Relaxed crystal structures

Ta2Mo3 (I4/mmm), relaxed in r2SCAN:
{"group": "I4/mmm", "cell": {"a": 3.198, "c": 16.074}, "sites": [["Ta", "4e", 0, 0, 0.4007], ["Mo", "2a", 0, 0, 0], ["Mo", "4e", 0, 0, 0.2034]]}

TiTa4S10 (C2/m), relaxed in r2SCAN:
{"group": "C2/m", "cell": {"a": 5.873, "b": 16.928, "c": 6.152, "beta": 90.2}, "sites": [["Ti", "2a", 0, 0, 0], ["Ta", "4g", 0, 0.2027, 0], ["Ta", "4g", 0, 0.4002, 0], ["S", "4i", 0.3304, 0, 0.2412], ["S", "8j", 0.1647, 0.0994, 0.761], ["S", "8j", 0.1664, 0.3002, 0.7523]]}

Ta6W3Ru (P21/m), relaxed in r2SCAN:
{"group": "P2_1/m", "cell": {"a": 7.892, "b": 4.573, "c": 9.658, "beta": 105.77}, "sites": [["Ta", "2e", 0.0459, 0.25, 0.399], ["Ta", "2e", 0.253, 0.25, 0.9972], ["Ta", "2e", 0.3499, 0.25, 0.2994], ["Ta", "2e", 0.4468, 0.25, 0.6029], ["Ta", "2e", 0.6511, 0.25, 0.1957], ["Ta", "2e", 0.8538, 0.25, 0.8044], ["W", "2e", 0.1509, 0.25, 0.7011], ["W", "2e", 0.7468, 0.25, 0.5], ["W", "2e", 0.951, 0.25, 0.1005], ["Ru", "2e", 0.5497, 0.25, 0.9019]]}

Ta4Ru (R-3m), relaxed in r2SCAN:
{"group": "R-3m", "cell": {"a": 4.568, "c": 14.059}, "sites": [["Ru", "3a", 0, 0, 0], ["Ta", "6c", 0, 0, 0.1955], ["Ta", "6c", 0, 0, 0.3976]]}

Ta2Nb2Ru (R-3m), relaxed in r2SCAN:
{"group": "R-3m", "cell": {"a": 4.555, "c": 14.127}, "sites": [["Ru", "3a", 0, 0, 0], ["Nb", "6c", 0, 0, 0.1957], ["Ta", "6c", 0, 0, 0.3968]]}

Ta2Nb2Ru (R-3m), no spin, relaxed in r2SCAN:
{"group": "R-3m", "cell": {"a": 4.604, "c": 13.884}, "sites": [["Ru", "3a", 0, 0, 0], ["Ta", "6c", 0, 0, 0.1957], ["Nb", "6c", 0, 0, 0.3987]]}
